Relaxed point defects in AlIn3As4 (Amm2)

Each is one defect in a periodic cell, named by the atoms that it adds and removes. Nearby atoms may have rearranged, and its site needn't be the most stable one. Unless it was free, the lattice is the bulk crystal's, which may come from another functional.

One As vacancy (Al6As23In18, charge -3), relaxed in r2SCAN:
47
Lattice="8.4781 -4.2409 6.0011 8.4781 -4.2409 -6.0011 8.4781 8.4818 0" pbc="T T T"
Al 16.951 4.213 -5.972
As 10.612 -4.252 -4.59
As 14.837 4.228 -4.588
As 10.524 0.032 -4.515
As 14.812 0.008 -4.499
In 10.622 -2.091 -2.978
In 14.808 -2.137 -2.997
In 19.037 2.069 -2.961
In 10.587 2.197 -3.025
In 6.356 -2.11 -2.934
In 14.897 2.142 -2.909
As 21.216 1.926 -1.482
As 8.427 2.041 -1.477
As 4.187 -2.066 -1.431
As 8.514 -2.053 -1.397
As 12.729 -2.116 -1.383
As 16.949 -2.031 -1.441
As 12.703 2.012 -1.421
As 17.018 2.173 -1.273
Al 21.189 -0.065 -0.006
Al 4.248 -0.048 -0.006
Al 8.515 0.016 -0.032
Al 12.715 -0.037 -0.002
Al 17.004 0.023 -0.021
In 12.857 4.233 0.027
In 8.469 4.28 -0.045
In 12.201 -4.429 0.081
In 16.78 -4.213 0.059
In 9.32 -3.93 0.459
As 6.377 -0.013 1.368
As 10.607 -0.019 1.399
As 14.855 0.008 1.373
As 19.092 0.051 1.375
As 15.155 4.23 1.374
As 14.561 -4.257 1.477
As 10.636 4.219 1.463
In 19.164 2.583 2.689
In 10.307 -2.413 2.786
In 6.382 -2.202 2.98
In 14.731 -2.122 2.992
In 10.611 2.099 2.996
In 14.928 2.175 2.989
As 12.54 -2.294 4.477
As 12.765 2.161 4.535
As 17.076 2.238 4.519
As 8.419 -2.196 4.666
In 12.641 -0.069 5.945

One As vacancy (Al6As23In18, charge +1), relaxed in r2SCAN:
47
Lattice="8.4781 -4.2409 6.0011 8.4781 -4.2409 -6.0011 8.4781 8.4818 0" pbc="T T T"
As 10.611 -4.231 -4.623
As 14.86 4.235 -4.635
As 10.554 0.04 -4.521
As 14.833 0.009 -4.502
In 6.409 -2.174 -2.966
In 10.606 -2.093 -3.007
In 14.809 -2.143 -2.978
In 19.069 2.121 -3.004
In 10.596 2.181 -2.987
In 14.846 2.157 -2.981
As 4.258 -1.994 -1.463
As 8.529 -2.074 -1.38
As 12.684 -2.077 -1.38
As 16.951 -2.028 -1.447
As 8.476 2.014 -1.432
As 12.724 2.017 -1.436
As 16.987 2.063 -1.381
As 21.133 2.074 -1.362
In 16.906 -4.26 -0.056
Al 0.026 -0.003 0.002
Al 4.247 0.013 0.008
Al 8.493 -0.014 0.003
Al 12.732 -0.016 -0.004
Al 16.957 0.004 -0.002
Al 21.214 0.007 0.001
In 8.503 4.231 -0.015
In 12.747 4.247 -0.042
In 8.743 -4.24 0.155
In 12.425 -4.243 0.193
As 19.087 0.036 1.338
As 10.61 -0.055 1.362
As 6.361 0.019 1.371
As 14.848 0.004 1.372
As 14.757 -4.287 1.507
As 10.636 4.209 1.504
As 14.917 4.309 1.5
In 10.61 -2.248 2.887
In 6.311 -2.052 3.044
In 14.862 -2.121 2.984
In 10.595 2.067 3.015
In 14.823 2.141 2.973
In 19.083 2.164 2.962
As 8.495 -2.261 4.504
As 12.704 -2.244 4.51
As 16.953 2.235 4.537
As 12.717 2.22 4.552
In 12.68 -0.001 5.968

One As vacancy (Al6As23In18, charge -1), relaxed in r2SCAN:
47
Lattice="8.4781 -4.2409 6.0011 8.4781 -4.2409 -6.0011 8.4781 8.4818 0" pbc="T T T"
As 10.606 -4.235 -4.626
As 14.866 4.284 -4.631
As 10.567 -0.027 -4.497
As 14.828 0.01 -4.495
In 14.804 -2.149 -3.027
In 10.595 2.144 -3.012
In 14.871 2.177 -3.002
In 6.403 -2.147 -2.888
In 10.552 -2.144 -2.936
In 19.113 2.157 -2.942
As 4.064 -1.921 -1.629
As 16.932 -2.09 -1.473
As 12.733 2.079 -1.466
As 12.721 -2.012 -1.435
As 8.515 1.979 -1.39
As 16.971 2.022 -1.38
As 12.653 -6.248 -1.22
As 8.525 -2.261 -1.213
In 17.008 -4.367 -0.131
In 12.665 4.359 -0.127
Al 8.515 -0.086 0.019
Al 16.966 -0.058 -0.027
Al 4.234 0.003 -0.038
Al 12.747 0.041 -0.046
Al 21.181 0.07 0.032
In 8.487 4.221 0.012
In 12.482 -3.938 0.418
In 17.21 3.952 0.499
As 6.35 -0.027 1.36
As 10.645 -0.002 1.352
As 14.853 0.004 1.37
As 19.052 0.003 1.363
As 14.916 -4.307 1.495
As 10.623 4.261 1.523
As 14.764 4.32 1.507
In 10.902 -2.394 2.576
In 18.744 2.379 2.664
In 14.928 -2.141 2.988
In 10.599 2.098 3
In 14.768 2.149 3.001
In 6.313 -2.067 3.118
As 8.664 -2.333 4.343
As 12.751 -2.219 4.513
As 16.896 2.177 4.578
As 12.677 2.251 4.6
Al 8.501 -4.249 5.961
In 12.695 0 5.988

One As vacancy (Al6As23In18, charge +2, atomic moments summing to 0.4 μB), relaxed in r2SCAN:
47
Lattice="8.4781 -4.2409 6.0011 8.4781 -4.2409 -6.0011 8.4781 8.4818 0" pbc="T T T"
Al 8.505 -4.244 -5.984
As 10.609 -4.233 -4.627
As 14.863 4.227 -4.629
As 10.573 0.03 -4.526
As 14.825 0.015 -4.5
In 6.396 -2.182 -2.991
In 10.6 -2.103 -3.033
In 14.84 -2.127 -3
In 10.598 2.139 -2.981
In 14.844 2.148 -2.98
In 19.055 2.128 -3.024
As 4.284 -2.011 -1.431
As 8.523 -2.026 -1.42
As 12.691 -2.012 -1.436
As 16.949 -2.028 -1.442
As 8.469 2.025 -1.437
As 12.722 2.025 -1.433
As 16.983 2.032 -1.4
As 21.13 2.021 -1.403
In 8.519 -4.227 0.003
In 12.742 -4.23 -0.049
In 16.928 -4.245 -0.035
Al 4.239 0.011 0.018
Al 8.472 0.006 0.001
Al 12.743 0.005 0.002
Al 16.951 -0.009 0.007
Al 21.23 -0.016 0.013
In 8.493 4.216 0.003
In 12.753 4.229 -0.012
As 10.604 -0.005 1.338
As 19.091 0.001 1.343
As 6.356 0.022 1.368
As 14.847 0.005 1.37
As 14.805 -4.268 1.534
As 10.623 4.223 1.498
As 14.884 4.288 1.537
In 14.855 -2.093 2.99
In 6.308 -2.047 3.024
In 10.578 -2.018 3.036
In 10.594 2.097 3.018
In 14.811 2.114 2.981
In 19.076 1.888 3.166
As 8.449 -2.248 4.543
As 12.713 -2.244 4.526
As 12.714 2.213 4.558
As 16.915 2.224 4.57
In 12.699 -0.003 5.973

One As vacancy (Al6As23In18, charge -2, atomic moments summing to 0.6 μB), relaxed in r2SCAN:
47
Lattice="8.4781 -4.2409 6.0011 8.4781 -4.2409 -6.0011 8.4781 8.4818 0" pbc="T T T"
As 10.606 -4.237 -4.604
As 14.836 4.289 -4.612
As 10.537 0.016 -4.519
As 14.832 0.002 -4.507
In 10.559 -2.099 -2.965
In 14.813 -2.139 -3.016
In 19.119 2.106 -2.974
In 10.595 2.191 -3.025
In 14.851 2.162 -3.011
In 6.364 -2.096 -2.909
As 16.938 -2.087 -1.453
As 4.085 -1.953 -1.549
As 12.714 -1.995 -1.452
As 12.725 2.065 -1.455
As 8.508 1.969 -1.41
As 16.968 1.982 -1.438
As 12.676 -6.298 -1.296
As 8.505 -2.201 -1.291
In 16.907 -4.345 -0.075
In 12.77 4.326 -0.078
In 21.165 -4.229 -0.013
Al 8.53 -0.083 0.021
Al 4.258 -0.013 0.004
Al 12.726 0.026 -0.027
Al 16.976 -0.044 -0.015
Al 21.16 0.069 0.02
In 8.499 4.211 -0.003
Al 8.479 8.469 0.001
In 12.213 -3.963 0.313
In 17.447 3.988 0.32
As 14.726 -4.284 1.443
As 10.64 -0.081 1.402
As 6.376 -0.035 1.389
As 14.85 0.005 1.378
As 19.052 0.092 1.398
As 14.96 4.297 1.445
As 10.655 4.218 1.494
In 10.859 -2.528 2.71
In 18.798 2.568 2.739
In 14.888 -2.158 2.984
In 10.597 2.068 2.996
In 14.814 2.171 2.993
In 6.352 -2.125 3.094
As 8.634 -2.31 4.436
As 12.766 -2.225 4.578
As 16.912 2.183 4.604
As 12.694 2.251 4.583

One As vacancy (Al6As23In18, charge -4, atomic moments summing to 0.6 μB), relaxed in r2SCAN:
47
Lattice="8.4781 -4.2409 6.0011 8.4781 -4.2409 -6.0011 8.4781 8.4818 0" pbc="T T T"
Al 16.953 4.235 -5.998
As 10.609 -4.245 -4.587
As 14.834 4.255 -4.606
As 10.573 0.002 -4.505
As 14.836 -0.006 -4.496
In 6.346 -2.061 -2.95
In 14.782 -2.142 -2.967
In 14.875 2.146 -2.955
In 10.59 2.181 -3.042
In 10.613 -2.106 -2.941
In 19.077 2.095 -2.938
As 4.16 -2.028 -1.456
As 8.48 -2.059 -1.388
As 16.953 -2.055 -1.44
As 12.702 2.028 -1.435
As 21.215 2.028 -1.407
As 8.467 2.05 -1.446
As 12.709 -2.139 -1.337
As 16.98 2.11 -1.333
In 16.868 -4.268 0.033
Al 4.265 -0.028 0.001
Al 8.521 0.009 -0.013
Al 12.703 -0.027 -0.013
Al 16.994 -0.005 -0.027
Al 21.179 -0.027 -0.027
In 8.484 4.315 -0.043
In 12.794 4.269 0.001
In 12.138 -4.341 0.332
In 9.096 -4.098 0.388
As 14.668 -4.226 1.448
As 6.381 -0.019 1.39
As 10.612 -0.039 1.403
As 14.852 0.003 1.373
As 19.081 0.053 1.368
As 15.013 4.235 1.4
As 10.622 4.242 1.489
In 19.142 2.643 2.612
In 10.458 -2.573 2.651
In 6.374 -2.196 3.03
In 14.784 -2.138 3.012
In 10.605 2.09 2.984
In 14.906 2.165 2.992
As 12.598 -2.274 4.504
As 12.751 2.17 4.547
As 17.079 2.252 4.492
As 8.519 -2.214 4.585
In 12.692 -0.066 5.961

One Al vacancy (Al5As24In18, charge -3), loosely relaxed in r2SCAN:
47
Lattice="8.4781 -4.2409 6.0011 8.4781 -4.2409 -6.0011 8.4781 8.4818 0" pbc="T T T"
As 10.611 -4.218 -4.688
As 14.895 4.279 -4.728
As 10.581 0.001 -4.499
As 14.853 0.03 -4.502
In 14.8 2.246 -3.061
In 6.301 -2.203 -3.032
In 10.643 -2.193 -3.037
In 14.854 -2.109 -3.011
In 10.577 2.136 -3.005
In 19.125 2.231 -3.037
As 8.48 -2.05 -1.471
As 16.946 2.03 -1.473
As 4.222 -2.014 -1.421
As 12.734 -2.035 -1.419
As 16.966 -2.047 -1.43
As 8.462 2.016 -1.425
As 12.705 2.023 -1.429
As 21.196 2.006 -1.421
In 16.954 -4.348 -0.089
In 8.471 4.32 -0.11
In 12.721 -4.265 0.018
Al 8.514 -0.031 -0.014
Al 12.73 -0.006 0.006
Al 16.957 0.006 -0.023
In 16.956 4.23 -0.002
In 12.708 4.253 0.01
Al 4.266 -0.006 0.092
Al 21.215 -0.003 0.074
As 6.427 -0.003 1.384
As 10.619 -0.015 1.382
As 14.847 0.01 1.363
As 19.05 0.01 1.37
As 10.594 -4.231 1.531
As 14.858 -4.244 1.511
As 10.563 4.272 1.496
As 14.83 4.258 1.523
In 14.814 -2.109 3.001
In 10.607 2.135 2.986
In 14.925 2.104 3.045
In 6.457 -2.085 3.085
In 10.469 -2.1 3.097
In 18.977 2.098 3.064
As 12.7 -2.231 4.577
As 12.722 2.219 4.558
As 8.446 -2.448 4.738
As 16.939 2.381 4.664
In 12.717 -0.001 5.998

One Al vacancy (Al5As24In18, charge -2, atomic moments summing to 0.6 μB), loosely relaxed in r2SCAN:
47
Lattice="8.4781 -4.2409 6.0011 8.4781 -4.2409 -6.0011 8.4781 8.4818 0" pbc="T T T"
As 10.632 -4.231 -4.674
As 14.908 4.267 -4.74
As 10.582 -0.006 -4.514
As 14.85 0.029 -4.497
In 14.798 2.249 -3.061
In 6.315 -2.205 -3.042
In 10.62 -2.174 -3.031
In 14.857 -2.108 -3.012
In 10.576 2.136 -3.004
In 19.117 2.219 -3.024
As 8.475 -2.045 -1.468
As 16.943 2.028 -1.472
As 16.964 -2.051 -1.425
As 4.237 -2.022 -1.434
As 12.736 -2.035 -1.429
As 8.465 2.021 -1.432
As 12.706 2.022 -1.431
As 21.206 2.012 -1.419
In 16.944 -4.351 -0.098
In 8.47 4.322 -0.082
In 12.72 -4.254 0.015
Al 8.508 -0.023 -0.006
Al 12.716 -0.001 0.009
Al 16.951 0.009 -0.018
In 16.958 4.229 -0.006
In 12.698 4.255 0.005
Al 4.278 -0.013 0.073
Al 21.211 0.007 0.084
As 6.423 -0.005 1.395
As 10.611 -0.018 1.388
As 14.843 0.011 1.376
As 19.042 0.004 1.377
As 10.596 -4.222 1.523
As 14.864 -4.249 1.506
As 10.57 4.263 1.507
As 14.833 4.274 1.518
In 14.814 -2.105 3.003
In 10.598 2.127 2.99
In 14.879 2.138 3.037
In 6.464 -2.078 3.099
In 10.471 -2.1 3.099
In 19.006 2.115 3.05
As 12.706 -2.233 4.572
As 12.71 2.223 4.569
As 16.945 2.355 4.631
As 8.464 -2.489 4.753
In 12.722 -0.002 5.992

One In vacancy (Al6As24In17, charge -3), loosely relaxed in r2SCAN:
47
Lattice="8.4781 -4.2409 6.0011 8.4781 -4.2409 -6.0011 8.4781 8.4818 0" pbc="T T T"
Al 16.964 4.223 -5.974
As 10.59 -4.241 -4.573
As 14.854 4.246 -4.578
As 10.594 -0.022 -4.48
As 14.861 0.013 -4.495
In 14.811 -2.139 -2.998
In 10.606 2.158 -3.01
In 6.466 -2.11 -2.867
In 10.465 -2.129 -2.873
In 14.938 2.123 -2.902
In 18.965 2.111 -2.881
As 12.702 -2.06 -1.412
As 16.949 -2.05 -1.437
As 4.208 -2.028 -1.436
As 8.476 1.997 -1.438
As 12.714 2.041 -1.422
As 21.208 2.022 -1.43
As 8.46 -2.296 -1.162
As 16.938 2.22 -1.22
Al 16.963 0.048 -0.068
In 16.943 -4.276 -0.01
Al 8.482 -0.09 -0.037
Al 4.232 -0.017 0.026
Al 12.724 -0.006 -0.001
Al 21.216 0.004 0.02
In 8.513 4.237 -0.028
In 12.591 -4.267 0.112
In 12.867 4.26 0.084
As 10.233 -4.213 1.241
As 15.233 4.288 1.205
As 6.36 -0.011 1.389
As 10.607 -0.007 1.387
As 14.847 0.03 1.375
As 19.081 0.03 1.374
As 14.817 -4.261 1.521
As 10.639 4.27 1.502
In 6.345 -2.248 2.924
In 10.59 -2.239 2.918
In 14.854 2.291 2.879
In 19.08 2.278 2.91
In 14.831 -2.091 2.991
In 10.599 2.12 2.993
As 12.748 2.222 4.544
As 16.952 2.215 4.542
As 8.47 -2.244 4.559
As 12.693 -2.229 4.562
In 12.724 0.001 5.987

One interstitial As atom (Al6As25In18, charge +1), loosely relaxed in r2SCAN:
49
Lattice="8.4781 -4.2409 6.0011 8.4781 -4.2409 -6.0011 8.4781 8.4818 0" pbc="T T T"
As 14.826 0.006 -4.496
As 10.639 0.1 -4.522
As 14.571 4.227 -4.504
As 11.244 -4.046 -4.241
In 6.332 -2.063 -2.984
In 14.86 -2.108 -2.984
In 10.6 2.224 -3.014
In 19.129 2.159 -2.966
In 10.639 -1.878 -2.868
In 14.801 2.088 -2.949
As 16.968 2.047 -1.465
As 4.221 -1.96 -1.399
As 8.468 -2.027 -1.439
As 12.767 -2.001 -1.394
As 16.957 -2.016 -1.427
As 8.506 2.004 -1.44
As 12.688 2.048 -1.414
As 21.236 2.026 -1.385
As 1.604 0.092 -0.333
In 8.502 -4.245 -0.026
In 12.716 -4.222 0.007
In 16.969 -4.205 0.042
Al 8.616 -0.007 -0.003
Al 12.746 0.009 -0.004
Al 16.959 0.024 -0.017
Al 21.06 -0.004 0.026
Al 4.553 0.065 0.049
In 8.446 4.204 -0.016
In 12.728 4.285 -0.038
As 14.832 -0.033 1.285
As 6.611 0.012 1.434
As 10.68 0.064 1.371
As 18.998 0.099 1.405
As 10.592 -4.182 1.508
As 14.836 -4.208 1.503
As 14.844 4.249 1.461
As 10.592 4.335 1.453
In 14.618 2.046 2.826
In 6.35 -2.142 2.984
In 14.884 -2.064 2.991
In 10.653 -2.036 2.982
In 10.55 2.196 2.967
In 19.001 2.222 3.066
As 16.678 2.018 4.366
As 12.644 2.247 4.544
As 12.788 -2.182 4.56
As 8.544 -2.233 4.659
Al 16.246 3.955 5.801
In 12.748 0.028 5.954

One interstitial As atom (Al6As25In18, charge -1), loosely relaxed in r2SCAN:
49
Lattice="8.4781 -4.2409 6.0011 8.4781 -4.2409 -6.0011 8.4781 8.4818 0" pbc="T T T"
As 14.642 4.2 -4.657
As 10.594 -0.004 -4.545
As 14.831 0.006 -4.516
As 9.323 -4.248 -4.106
As 11.859 -4.224 -4.089
In 6.46 -2.176 -3.052
In 10.7 -2.076 -2.987
In 14.821 -2.133 -3.011
In 10.606 2.111 -2.998
In 14.846 2.135 -2.995
In 18.977 2.09 -2.99
As 4.294 -2.023 -1.528
As 8.541 -1.982 -1.415
As 16.947 -2.037 -1.438
As 8.488 2.019 -1.445
As 12.718 2.023 -1.426
As 21.137 1.959 -1.418
As 12.782 -1.952 -1.338
As 16.898 1.939 -1.344
Al 4.527 0.02 -0.15
In 12.721 -4.263 -0.063
In 16.946 -4.281 -0.051
In 16.952 4.24 -0.057
In 12.723 4.276 -0.061
Al 8.628 0.015 0.016
Al 21.069 -0.033 0.021
In 8.457 4.25 -0.043
Al 16.896 -0.054 0.063
Al 12.799 0.036 0.07
As 6.574 0.034 1.33
As 10.689 0.036 1.403
As 14.846 -0.006 1.442
As 19.001 -0.018 1.395
As 10.592 4.266 1.443
As 14.839 -4.268 1.468
As 10.597 -4.225 1.453
As 14.824 4.275 1.46
In 6.273 -2.057 2.948
In 10.571 -2.108 2.968
In 14.847 -2.147 2.986
In 14.816 2.146 2.965
In 19.092 2.137 2.958
In 10.587 2.156 2.997
As 8.413 -2.218 4.485
As 12.714 -2.192 4.502
As 12.699 2.216 4.545
As 16.937 2.191 4.481
Al 16.677 4.207 5.839
In 12.726 -0.006 5.961

One interstitial As atom (Al6As25In18, charge -3), loosely relaxed in r2SCAN:
49
Lattice="8.4781 -4.2409 6.0011 8.4781 -4.2409 -6.0011 8.4781 8.4818 0" pbc="T T T"
As 10.68 -4.261 -4.677
As 14.852 4.315 -4.675
As 10.702 0.044 -4.48
As 14.825 -0.08 -4.299
In 10.627 -2.146 -3.07
In 14.809 2.193 -3.073
In 6.355 -2.057 -3.028
In 10.607 2.207 -3.028
In 19.058 2.156 -2.998
In 14.823 -2.755 -2.527
As 4.181 -2.011 -1.529
As 8.527 -1.998 -1.541
As 8.502 2.068 -1.526
As 16.91 2.094 -1.451
As 12.705 2.114 -1.441
As 12.602 -1.958 -1.344
As 17.035 -1.952 -1.344
As 21.084 2.034 -1.343
Al 0.057 -0.017 -0.005
Al 4.355 0.008 -0.039
Al 8.295 0.043 -0.031
Al 21.183 -0.004 -0.012
Al 12.625 0.09 0.002
Al 16.931 0.076 -0.009
In 4.364 4.206 0
In 8.359 4.226 0.04
In 12.771 4.299 0.022
In 16.798 4.3 -0.019
In 12.563 -4.197 0.065
In 17.052 -4.2 0.058
As 6.345 -1.272 0.896
As 6.288 1.353 0.858
As 14.788 0.049 1.333
As 19.049 0.039 1.327
As 10.467 0.119 1.326
As 14.811 -4.18 1.442
As 10.433 -4.195 1.526
As 10.576 4.29 1.462
As 14.793 4.433 1.648
In 10.512 -1.994 2.926
In 14.827 2.182 2.934
In 14.806 -2.062 2.981
In 19.026 2.108 2.971
In 10.593 2.188 3.008
In 6.333 -1.336 3.512
As 12.616 -2.196 4.456
As 12.733 2.198 4.56
As 16.916 2.189 4.563
As 8.539 -2.204 4.659

One interstitial As atom (Al6As25In18, charge +2, atomic moments summing to 0.5 μB), loosely relaxed in r2SCAN:
49
Lattice="8.4781 -4.2409 6.0011 8.4781 -4.2409 -6.0011 8.4781 8.4818 0" pbc="T T T"
Al 16.986 4.215 -5.972
As 10.618 -4.293 -4.62
As 14.86 4.258 -4.627
As 10.53 -0.049 -4.512
As 14.906 -0.032 -4.476
As 12.703 0.434 -3.25
In 10.562 -2.227 -2.972
In 14.889 -2.226 -2.979
In 6.376 -2.13 -2.991
In 19.1 2.102 -2.979
In 10.426 2.243 -2.966
In 14.979 2.263 -2.931
As 4.238 -1.989 -1.468
As 12.73 -2.066 -1.431
As 8.467 -2.046 -1.419
As 16.992 -2.032 -1.431
As 8.382 1.987 -1.372
As 17.021 2.012 -1.365
As 21.201 1.976 -1.415
As 12.706 2.063 -1.287
In 16.83 -4.266 -0.102
In 8.564 4.28 -0.104
In 12.704 -4.293 -0.012
In 8.489 -4.234 0.017
Al 8.492 -0.054 0.047
Al 4.26 -0.024 0.033
Al 16.96 -0.03 0.029
Al 21.212 -0.033 0.034
Al 12.731 -0.061 0.076
In 12.708 4.418 0.077
As 6.374 -0.057 1.388
As 10.603 -0.037 1.398
As 14.858 -0.019 1.394
As 19.084 0.021 1.375
As 14.819 -4.254 1.507
As 10.6 -4.236 1.5
As 10.566 4.207 1.521
As 14.842 4.227 1.508
In 6.359 -2.147 3.033
In 10.587 -2.135 3.012
In 14.812 -2.124 2.989
In 10.613 2.063 2.999
In 14.829 2.096 2.989
In 19.072 2.13 2.992
As 16.947 2.238 4.537
As 8.485 -2.262 4.578
As 12.707 -2.279 4.554
As 12.725 2.223 4.556
In 12.725 -0.038 5.831

One interstitial As atom (Al6As25In18, charge -2, atomic moments summing to 0.5 μB), loosely relaxed in r2SCAN:
49
Lattice="8.4781 -4.2409 6.0011 8.4781 -4.2409 -6.0011 8.4781 8.4818 0" pbc="T T T"
As 10.663 -4.254 -4.688
As 14.847 4.311 -4.664
As 10.695 0.042 -4.462
As 14.825 -0.027 -4.307
In 10.631 -2.157 -3.071
In 6.346 -2.071 -3.012
In 10.62 2.218 -3.027
In 14.811 2.217 -3.029
In 19.049 2.174 -2.995
In 14.822 -2.436 -2.678
As 4.16 -2.033 -1.529
As 8.532 -2.017 -1.541
As 8.513 2.076 -1.518
As 12.706 2.109 -1.423
As 16.916 2.084 -1.434
As 12.614 -1.996 -1.342
As 17.026 -1.998 -1.341
As 21.083 2.065 -1.337
Al 4.31 -0.005 -0.059
Al 0.029 -0.014 -0.01
Al 8.355 0.028 -0.047
Al 21.196 0 -0.012
Al 12.651 0.074 -0.002
Al 16.929 0.055 -0.008
In 4.336 4.197 0.007
In 12.762 4.298 0.042
In 16.806 4.295 -0.005
In 12.586 -4.203 0.102
In 17.035 -4.214 0.095
In 8.389 4.223 0.054
As 6.295 1.323 0.79
As 6.359 -1.281 0.854
As 14.797 0.047 1.336
As 19.056 0.038 1.313
As 10.494 0.106 1.319
As 10.438 -4.194 1.534
As 14.812 -4.18 1.481
As 10.58 4.289 1.497
As 14.796 4.419 1.667
In 10.505 -1.994 2.926
In 14.809 -2.045 2.998
In 19.003 2.102 2.968
In 10.597 2.168 3.012
In 14.818 2.168 2.952
In 6.322 -1.47 3.414
As 12.606 -2.192 4.457
As 12.728 2.193 4.572
As 16.905 2.184 4.571
As 8.524 -2.176 4.66

One interstitial Al atom (Al7As24In18, charge +3), relaxed in r2SCAN:
49
Lattice="8.4781 -4.2409 6.0011 8.4781 -4.2409 -6.0011 8.4781 8.4818 0" pbc="T T T"
As 10.639 -4.287 -4.629
As 14.874 4.28 -4.631
As 10.687 0.013 -4.411
As 14.792 -0.002 -4.408
In 10.501 -2.259 -2.975
In 14.994 -2.263 -2.958
In 6.374 -2.119 -2.989
Al 12.733 -0.005 -2.982
In 19.113 2.124 -2.978
In 10.471 2.269 -2.952
In 14.969 2.265 -2.964
As 4.247 -2.009 -1.457
As 8.46 -2.034 -1.398
As 12.745 -2.01 -1.438
As 17.055 -2.042 -1.376
As 8.418 2.012 -1.361
As 12.724 1.971 -1.438
As 17.016 2.006 -1.398
As 21.232 1.99 -1.437
In 8.506 -4.256 -0.005
In 16.943 -4.291 -0.046
Al 0.041 -0.02 0.028
Al 4.285 -0.018 0.031
Al 8.524 -0.026 0.046
Al 16.989 -0.005 0.041
Al 21.23 -0.009 0.033
In 8.536 4.265 -0.039
In 12.767 -4.371 0.068
Al 12.755 -0.02 0.127
In 12.719 4.363 0.064
As 6.4 -0.05 1.387
As 10.624 -0.01 1.406
As 14.885 0.006 1.403
As 19.108 0.045 1.381
As 10.616 -4.218 1.497
As 14.9 -4.213 1.535
As 10.588 4.22 1.53
As 14.863 4.223 1.491
In 6.402 -2.142 3.023
In 10.628 -2.112 3.013
In 14.832 -2.078 3.02
In 10.649 2.087 3.01
In 14.854 2.116 3.004
In 19.077 2.141 3.013
As 8.527 -2.255 4.58
As 12.73 -2.26 4.574
As 12.751 2.239 4.565
As 16.954 2.224 4.573
In 12.745 -0.009 5.852

One interstitial In atom (Al6As24In19, charge +3), relaxed in r2SCAN:
49
Lattice="8.4781 -4.2409 6.0011 8.4781 -4.2409 -6.0011 8.4781 8.4818 0" pbc="T T T"
As 10.613 -4.294 -4.656
As 14.846 4.27 -4.657
As 10.565 -0.007 -4.537
As 14.883 -0.006 -4.528
In 10.462 -2.27 -2.994
In 14.967 -2.268 -2.989
In 6.354 -2.145 -3
In 12.713 -0.055 -3.023
In 19.074 2.118 -3.008
In 10.458 2.24 -3.01
In 14.954 2.245 -3.001
As 4.218 -2.014 -1.483
As 21.204 1.938 -1.485
As 8.428 -2.055 -1.408
As 12.71 -2.122 -1.367
As 17.018 -2.052 -1.401
As 8.407 1.97 -1.419
As 12.702 2.031 -1.403
As 16.991 1.985 -1.421
In 16.839 -4.324 -0.129
In 8.596 4.224 -0.139
Al 4.256 -0.028 0
Al 8.493 -0.042 0.026
Al 16.963 -0.021 0.023
Al 21.203 -0.038 0.004
In 16.967 4.2 -0.036
Al 8.49 8.446 0.008
In 12.733 -4.477 0.069
Al 12.725 -0.036 0.125
In 12.707 4.395 0.074
As 6.366 -0.062 1.359
As 10.587 -0.015 1.39
As 14.864 -0.005 1.387
As 19.085 0.038 1.353
As 10.586 -4.232 1.475
As 14.861 -4.25 1.516
As 10.573 4.211 1.51
As 14.855 4.204 1.465
In 6.378 -2.16 2.982
In 10.61 -2.119 2.985
In 14.809 -2.101 2.979
In 10.614 2.079 2.993
In 14.825 2.104 2.986
In 19.047 2.133 2.985
As 8.495 -2.291 4.532
As 12.711 -2.281 4.537
As 12.72 2.221 4.534
As 16.932 2.213 4.544
In 12.733 -0.029 5.808

One interstitial In atom (Al6As24In19, charge +1), relaxed in r2SCAN:
49
Lattice="8.4781 -4.2409 6.0011 8.4781 -4.2409 -6.0011 8.4781 8.4818 0" pbc="T T T"
In 12.728 0.052 -5.967
As 14.827 4.032 -4.753
As 10.522 -4.233 -4.563
As 10.61 0.025 -4.467
As 14.842 -0.032 -4.466
In 6.37 -2.416 -3.172
In 10.611 -2.099 -2.973
In 14.826 2.063 -2.954
In 19.076 2.142 -2.958
In 10.586 2.171 -3
In 14.84 -2.134 -2.933
In 6.357 0.018 -1.568
As 4.227 -2.054 -1.438
As 8.486 -2.045 -1.417
As 12.714 -2.028 -1.399
As 16.966 -2.019 -1.406
As 21.173 2.04 -1.382
As 8.482 2.082 -1.409
As 12.688 2.063 -1.436
As 16.955 2.064 -1.424
In 8.489 -4.238 0.034
In 12.704 -4.229 0.038
In 16.975 -4.217 0.039
Al 12.718 0.037 -0.03
Al 17.013 0.033 -0.031
Al 21.163 -0.033 -0.033
In 12.706 4.24 0.024
In 8.477 4.298 0.026
Al 4.137 -0.002 0.131
Al 8.59 0.009 0.12
As 14.863 0.217 1.243
As 10.686 0.024 1.429
As 19.083 0.012 1.359
As 10.593 -4.208 1.543
As 6.364 0.002 1.48
As 10.591 4.273 1.528
As 14.832 4.322 1.51
As 14.838 -4.224 1.553
In 14.814 -1.786 2.864
In 10.578 -2.087 3.049
In 10.592 2.14 3.018
In 19.076 2.107 2.979
In 14.84 2.215 3.006
In 6.35 -2.096 3.092
As 12.712 2.21 4.539
As 16.971 2.215 4.534
As 8.474 -2.194 4.627
As 12.692 -2.175 4.618
Al 16.977 4.215 5.975
